Relaxed structures: P4/mbm Ta3B2(100) on P4/mmm MnAl(001)

2 cells of Ta3B2(100) on 5 of MnAl(001), with [001] along [120]; the film is strained by +1.1% and −4.9% in the plane and +1.0% along its normal. The learned potential PET-MAD placed the film on the substrate, for up to three pairs of terminations. DFT then relaxed up to 6 Å on each side of the interface, with the rest of the substrate held and the rest of the film rigid, and the same atoms of each slab alone.

The interface (20 Al, 16 B, 20 Mn and 24 Ta atoms), relaxed in r2SCAN+rVV10:
80
Lattice="2.7903 5.5807 0 -5.5807 2.7903 0 0 0 38.4" pbc="T T F"
Al -1.395 1.395 6.56
Al -4.186 4.186 6.56
Al -1.395 4.186 6.56
Al 1.395 4.186 6.56
Al -1.395 6.976 6.56
Mn 0 0 8.32
Mn -2.79 2.79 8.32
Mn 0 2.79 8.32
Mn -2.79 5.581 8.32
Mn 0 5.581 8.32
Al -1.395 1.395 10.081
Al -4.186 4.186 10.081
Al -1.395 4.186 10.081
Al 1.395 4.186 10.081
Al -1.395 6.976 10.081
Mn 0 0 11.841
Mn -2.79 2.79 11.841
Mn 0 2.79 11.841
Mn -2.79 5.581 11.841
Mn 0 5.581 11.841
Al -1.395 1.395 13.601
Al -4.186 4.186 13.601
Al -1.395 4.186 13.601
Al 1.395 4.186 13.601
Al -1.395 6.976 13.601
Mn -5.575 2.792 15.315
Mn -2.802 2.796 15.387
Mn 0 2.778 15.363
Mn -2.795 5.595 15.373
Mn 0.009 5.571 15.386
Al -1.342 1.365 17.121
Al -1.413 4.197 17.143
Al 1.407 4.184 17.116
Al -1.424 6.979 17.142
Al -4.208 4.193 17.154
Mn -2.767 2.726 18.679
Mn 0.043 5.524 18.799
Mn -2.859 5.667 18.897
Mn -0.032 2.835 19.007
Mn -5.542 2.822 19.347
B -4.208 5.214 20.55
Ta -2.045 4.017 20.691
Ta -0.73 6.9 20.705
B -2.853 6.173 21.1
Ta -0.769 1.686 21.507
Ta 0.626 4.478 21.491
B -1.563 5.532 22.414
B -2.904 2.718 22.472
Ta -3.883 4.928 22.838
Ta -2.504 7.757 22.831
Ta -1.045 3.534 23.68
Ta 0.345 6.322 23.678
B -0.173 1.357 24.105
B 1.227 4.138 24.106
Ta -3.563 3.039 24.82
Ta -2.171 5.844 24.8
B -1.384 1.957 25.46
B 0.01 4.749 25.459
Ta 0.911 2.555 25.913
Ta 2.307 5.345 25.913
Ta -1.879 3.949 26.811
Ta -0.484 6.739 26.811
B -4.176 3.353 27.247
B -2.78 6.143 27.247
Ta -0.769 1.651 27.907
Ta 0.626 4.441 27.907
B -2.966 2.75 28.588
B -1.571 5.54 28.588
Ta -3.847 4.933 29.035
Ta -2.452 7.723 29.035
Ta -1.086 3.553 29.872
Ta 0.309 6.343 29.872
B -0.109 1.32 30.284
B 1.286 4.111 30.284
Ta -3.558 3.045 31.176
Ta -2.163 5.835 31.176
B -1.315 1.922 31.473
B 0.08 4.713 31.473
Ta 0.747 2.638 31.973
Ta 2.142 5.428 31.973

The strained slab of P4/mbm Ta3B2(100) alone (16 B and 24 Ta atoms), relaxed in r2SCAN+rVV10:
40
Lattice="2.7903 5.5807 0 -5.5807 2.7903 0 0 0 25.6" pbc="T T F"
Ta -2.026 3.821 7.146
Ta -0.63 6.611 7.146
B -4.091 3.11 7.645
B -2.696 5.9 7.645
Ta -0.769 1.449 7.974
Ta 0.626 4.239 7.974
B -2.911 2.52 8.865
B -1.516 5.31 8.865
Ta -3.901 4.759 9.256
Ta -2.506 7.549 9.256
Ta -1.06 3.338 10.113
Ta 0.335 6.129 10.113
B -0.19 1.159 10.554
B 1.206 3.949 10.554
Ta -3.574 2.851 11.241
Ta -2.179 5.641 11.241
B -1.396 1.762 11.906
B -0.001 4.552 11.906
Ta 0.9 2.359 12.352
Ta 2.295 5.149 12.352
Ta -1.891 3.753 13.249
Ta -0.495 6.543 13.249
B -4.187 3.157 13.686
B -2.792 5.947 13.686
Ta -0.781 1.455 14.345
Ta 0.615 4.245 14.345
B -2.978 2.554 15.026
B -1.583 5.344 15.026
Ta -3.859 4.737 15.473
Ta -2.463 7.527 15.473
Ta -1.098 3.357 16.311
Ta 0.297 6.147 16.311
B -0.121 1.124 16.722
B 1.274 3.915 16.722
Ta -3.57 2.849 17.614
Ta -2.175 5.639 17.614
B -1.327 1.726 17.912
B 0.069 4.517 17.912
Ta 0.735 2.441 18.412
Ta 2.13 5.232 18.412

The interface (20 Al, 16 B, 20 Mn and 24 Ta atoms), relaxed in r2SCAN+rVV10:
80
Lattice="2.7903 5.5807 0 -5.5807 2.7903 0 0 0 40.32" pbc="T T F"
Al -1.395 1.395 7.43
Al -4.186 4.186 7.43
Al -1.395 4.186 7.43
Al 1.395 4.186 7.43
Al -1.395 6.976 7.43
Mn 0 0 9.191
Mn -2.79 2.79 9.191
Mn 0 2.79 9.191
Mn -2.79 5.581 9.191
Mn 0 5.581 9.191
Al -1.395 1.395 10.951
Al -4.186 4.186 10.951
Al -1.395 4.186 10.951
Al 1.395 4.186 10.951
Al -1.395 6.976 10.951
Mn 0 0 12.711
Mn -2.79 2.79 12.711
Mn 0 2.79 12.711
Mn -2.79 5.581 12.711
Mn 0 5.581 12.711
Al -1.395 1.395 14.471
Al -4.186 4.186 14.471
Al -1.395 4.186 14.471
Al 1.395 4.186 14.471
Al -1.395 6.976 14.471
Mn 0.005 0.016 16.22
Mn 0.021 2.764 16.165
Mn 0.024 5.567 16.216
Mn -2.814 2.804 16.276
Mn -2.834 5.603 16.301
Al -1.416 1.35 17.924
Al -1.26 4.146 17.871
Al -1.437 7.037 18.016
Al -4.355 4.15 18.144
Al 1.424 4.267 18.12
Mn -2.754 5.335 19.418
Mn -2.389 2.78 19.667
Mn -0.299 5.695 19.713
Mn 0.411 3.254 20.265
Mn -0.732 0.602 20.385
B -1.548 4.417 21.037
B -2.946 1.607 21.24
Ta -3.906 3.904 21.503
Ta -2.48 6.677 21.47
Ta -1.032 2.429 22.376
Ta 0.378 5.2 22.366
B -0.163 0.256 22.832
B 1.257 3.043 22.847
Ta -3.569 1.956 23.499
Ta -2.171 4.749 23.473
B -1.377 0.857 24.165
B 0.02 3.647 24.161
Ta -4.665 4.252 24.608
Ta -3.269 7.038 24.612
Ta -1.87 2.854 25.492
Ta -0.477 5.641 25.491
B -4.17 2.259 25.935
B -2.774 5.046 25.93
Ta -0.773 0.558 26.618
Ta 0.622 3.349 26.618
B -2.958 1.654 27.296
B -1.563 4.444 27.296
Ta -3.857 3.844 27.717
Ta -2.462 6.635 27.717
Ta -1.073 2.452 28.619
Ta 0.322 5.243 28.619
B -0.176 0.259 29.026
B 1.219 3.049 29.026
Ta -3.556 1.949 29.729
Ta -2.16 4.74 29.729
B -1.426 0.883 30.453
B -0.031 3.674 30.453
Ta -4.722 4.275 30.793
Ta -3.327 7.065 30.793
Ta -1.91 2.868 31.758
Ta -0.515 5.659 31.758
B -4.241 2.291 31.96
B -2.846 5.082 31.96
Ta -0.628 0.483 32.822
Ta 0.767 3.273 32.822

The strained slab of P4/mbm Ta3B2(100) alone (16 B and 24 Ta atoms), relaxed in r2SCAN+rVV10:
40
Lattice="2.7903 5.5807 0 -5.5807 2.7903 0 0 0 25.6" pbc="T T F"
B -2.631 1.583 7.017
B -1.235 4.374 7.017
Ta -3.409 3.717 7.247
Ta -2.014 6.507 7.247
Ta -0.67 2.347 8.008
Ta 0.725 5.138 8.008
B -5.336 2.936 8.534
B -3.941 5.726 8.534
Ta -3.208 1.872 9.242
Ta -1.813 4.663 9.242
B -1.01 0.773 9.821
B 0.385 3.563 9.821
Ta -4.33 4.177 10.323
Ta -2.935 6.967 10.323
Ta -1.495 2.76 11.201
Ta -0.1 5.55 11.201
B -3.813 2.174 11.654
B -2.417 4.965 11.654
Ta -0.412 0.474 12.335
Ta 0.983 3.264 12.335
B -2.597 1.569 13.012
B -1.201 4.36 13.012
Ta -3.496 3.759 13.434
Ta -2.101 6.55 13.434
Ta -0.712 2.368 14.335
Ta 0.684 5.158 14.335
B -5.395 2.965 14.743
B -4 5.755 14.743
Ta -3.194 1.864 15.446
Ta -1.799 4.655 15.446
B -1.065 0.799 16.17
B 0.331 3.589 16.17
Ta -4.36 4.19 16.51
Ta -2.965 6.98 16.51
Ta -1.548 2.784 17.475
Ta -0.153 5.574 17.475
B -3.88 2.207 17.677
B -2.485 4.997 17.677
Ta -0.267 0.398 18.539
Ta 1.128 3.188 18.539

The interface (20 Al, 16 B, 20 Mn and 24 Ta atoms), relaxed in r2SCAN+rVV10:
80
Lattice="2.7903 5.5807 0 -5.5807 2.7903 0 0 0 38.4" pbc="T T F"
Al -1.395 1.395 6.585
Al -4.186 4.186 6.585
Al -1.395 4.186 6.585
Al 1.395 4.186 6.585
Al -1.395 6.976 6.585
Mn 0 0 8.345
Mn -2.79 2.79 8.345
Mn 0 2.79 8.345
Mn -2.79 5.581 8.345
Mn 0 5.581 8.345
Al -1.395 1.395 10.106
Al -4.186 4.186 10.106
Al -1.395 4.186 10.106
Al 1.395 4.186 10.106
Al -1.395 6.976 10.106
Mn 0 0 11.866
Mn -2.79 2.79 11.866
Mn 0 2.79 11.866
Mn -2.79 5.581 11.866
Mn 0 5.581 11.866
Al -1.395 1.395 13.626
Al -4.186 4.186 13.626
Al -1.395 4.186 13.626
Al 1.395 4.186 13.626
Al -1.395 6.976 13.626
Mn 0.025 2.768 15.318
Mn 0.023 5.559 15.347
Mn -0.004 0.011 15.368
Mn -2.828 2.83 15.459
Mn -2.818 5.588 15.482
Al -1.47 1.358 17.068
Al -1.154 4.108 17.078
Al -1.419 7.021 17.186
Al -4.472 4.137 17.323
Al 1.482 4.313 17.334
Mn -2.72 5.259 18.451
Mn -2.411 2.777 18.902
Mn -0.305 5.742 18.992
Mn 0.211 3.396 19.366
Mn -0.959 0.877 19.533
Ta -2.749 7.001 20.065
Ta -4.189 4.114 20.198
B 0.734 5.149 20.893
B -0.704 2.352 20.984
Ta -1.624 4.587 21.231
Ta -2.991 1.765 21.351
Ta 1.198 3.18 22.242
Ta -0.192 0.369 22.271
B -3.492 3.781 22.632
B -2.096 6.556 22.609
Ta -1.318 2.695 23.328
Ta 0.069 5.465 23.319
B -4.714 4.387 24.019
B -3.321 7.172 24.018
Ta -3.807 2.185 24.44
Ta -2.419 4.981 24.436
Ta -1.024 0.795 25.344
Ta 0.371 3.586 25.343
B -1.92 2.986 25.777
B -0.525 5.776 25.777
Ta -4.105 4.08 26.455
Ta -2.71 6.87 26.455
B -0.707 2.382 27.117
B 0.688 5.172 27.117
Ta -3.015 1.79 27.566
Ta -1.62 4.581 27.566
Ta -0.205 0.385 28.441
Ta 1.191 3.175 28.441
B -3.497 3.774 28.936
B -2.102 6.564 28.936
Ta -1.312 2.683 29.527
Ta 0.083 5.473 29.527
B -4.748 4.399 30.218
B -3.353 7.189 30.218
Ta -3.845 2.206 30.756
Ta -2.45 4.997 30.756
Ta -1.065 0.814 31.524
Ta 0.33 3.604 31.524
B -1.86 2.956 31.725
B -0.465 5.746 31.725

The strained slab of P4/mbm Ta3B2(100) alone (16 B and 24 Ta atoms), relaxed in r2SCAN+rVV10:
40
Lattice="2.7903 5.5807 0 -5.5807 2.7903 0 0 0 25.6" pbc="T T F"
Ta -3.451 4.276 7.001
Ta -2.131 6.808 7.009
B 0.094 2.314 7.884
B 1.524 5.165 7.884
Ta -2.259 1.787 8.087
Ta -0.808 4.544 8.07
Ta -4.998 3.153 9.056
Ta -3.608 5.949 9.082
B -2.701 3.757 9.377
B -1.308 6.532 9.377
Ta -0.583 2.683 10.142
Ta 0.819 5.486 10.142
B -3.975 4.382 10.849
B -2.575 7.181 10.85
Ta -3.07 2.191 11.235
Ta -1.67 4.978 11.241
Ta -0.274 0.793 12.152
Ta 1.116 3.585 12.157
B -1.172 2.984 12.591
B 0.224 5.775 12.591
Ta -3.356 4.078 13.269
Ta -1.961 6.869 13.269
B 0.042 2.38 13.93
B 1.437 5.17 13.93
Ta -2.266 1.789 14.379
Ta -0.871 4.579 14.379
Ta -5.037 3.173 15.255
Ta -3.641 5.964 15.255
B -2.748 3.772 15.75
B -1.353 6.563 15.75
Ta -0.563 2.681 16.34
Ta 0.832 5.471 16.34
B -3.999 4.397 17.032
B -2.604 7.187 17.032
Ta -3.097 2.205 17.569
Ta -1.701 4.995 17.569
Ta -0.317 0.812 18.338
Ta 1.079 3.603 18.338
B -1.111 2.954 18.539
B 0.284 5.744 18.539
